Relaxed crystal structures

Ca2SiSe4 (Pnma), relaxed in r2SCAN:
{"group": "Pnma", "cell": {"a": 14.18, "b": 8.567, "c": 6.542}, "sites": [["Ca", "4a", 0, 0, 0], ["Ca", "4c", 0.2278, 0.25, 0.4798], ["Si", "4c", 0.4075, 0.25, 0.9018], ["Se", "4c", 0.0574, 0.25, 0.7283], ["Se", "4c", 0.4078, 0.25, 0.247], ["Se", "8d", 0.169, 0.5403, 0.2618]]}

Zn6GeSi2Se12 (I-42m), relaxed in r2SCAN:
{"group": "I-42m", "cell": {"a": 5.715, "c": 31.09}, "sites": [["Ge", "2a", 0, 0, 0], ["Si", "4e", 0, 0, 0.3326], ["Zn", "4d", 0, 0.5, 0.25], ["Zn", "8h", 0, 0.5, 0.0848], ["Se", "8i", 0.2504, 0.2504, 0.0397], ["Se", "8i", 0.2436, 0.2436, 0.37], ["Se", "8i", 0.2429, 0.2429, 0.7049]]}
